Relaxed point defects in Zr12Al3N4 (Pmm2)

Each is one defect in a periodic cell, named by the atoms that it adds and removes. Nearby atoms may have rearranged, and its site needn't be the most stable one. Unless it was free, the lattice is the bulk crystal's, which may come from another functional.

One interstitial He atom (Al9HeN12Zr36, net moment 0.2 μB), relaxed in r2SCAN with the lattice free:
58
Lattice="-0.0001 -8.8795 0.0137 -10.0384 -0.0001 0 -0.0001 -8.8618 -11.5431" pbc="T T T"
Zr -6.696 -8.869 -10.95
Zr -3.343 -8.859 -10.956
Zr -0.01 -8.859 -10.956
Zr -8.368 -15.134 -10.129
Zr -5.024 -15.134 -10.129
Zr -1.677 -15.128 -10.125
Zr -8.37 -11.479 -10.109
Zr -5.022 -11.479 -10.109
Zr -1.677 -11.48 -10.116
Al -8.379 -8.86 -8.698
Al -5.013 -8.86 -8.698
Al -1.677 -8.862 -8.7
Al -6.696 -13.309 -8.633
Al -3.348 -13.309 -8.627
Al -0.006 -13.31 -8.627
Zr -6.696 -10.653 -7.223
Zr -3.343 -10.648 -7.201
Zr -0.01 -10.647 -7.201
Zr -6.696 -7.07 -7.213
Zr -3.346 -7.076 -7.207
Zr -0.008 -7.076 -7.207
Zr -8.369 -13.301 -6.325
Zr -5.022 -13.301 -6.325
Zr -1.677 -13.293 -6.321
N -8.364 -11.075 -5.77
N -5.028 -11.074 -5.77
N -8.37 -6.639 -5.767
N -5.022 -6.639 -5.767
N -1.677 -6.637 -5.765
N -1.677 -11.071 -5.747
Zr -8.38 -8.858 -5.102
Zr -5.012 -8.859 -5.103
Zr -1.677 -8.852 -5.051
Zr -6.696 -11.542 -4.352
Zr -10.037 -11.521 -4.32
Zr -3.355 -11.522 -4.32
Zr -6.696 -6.208 -4.33
Zr -3.348 -6.176 -4.341
Zr -0.005 -6.176 -4.341
Al -8.366 -4.431 -2.805
Al -5.025 -4.43 -2.805
Al -1.677 -4.417 -2.798
He -6.694 -10.136 -2.561
Zr -8.37 -7.146 -1.527
Zr -5.021 -7.146 -1.527
Zr -1.676 -7.147 -1.527
Zr -8.425 -1.771 -1.457
Zr -4.967 -1.771 -1.457
Zr -1.677 -1.727 -1.52
Zr -6.696 -4.45 -0.561
Zr -3.346 -4.45 -0.558
Zr -0.008 -4.449 -0.558
N -6.696 -6.71 -0.07
N -3.346 -6.705 -0.069
N -0.007 -6.705 -0.069
N -6.696 -2.194 -0.061
N -3.324 -2.195 -0.04
N -0.03 -2.195 -0.04
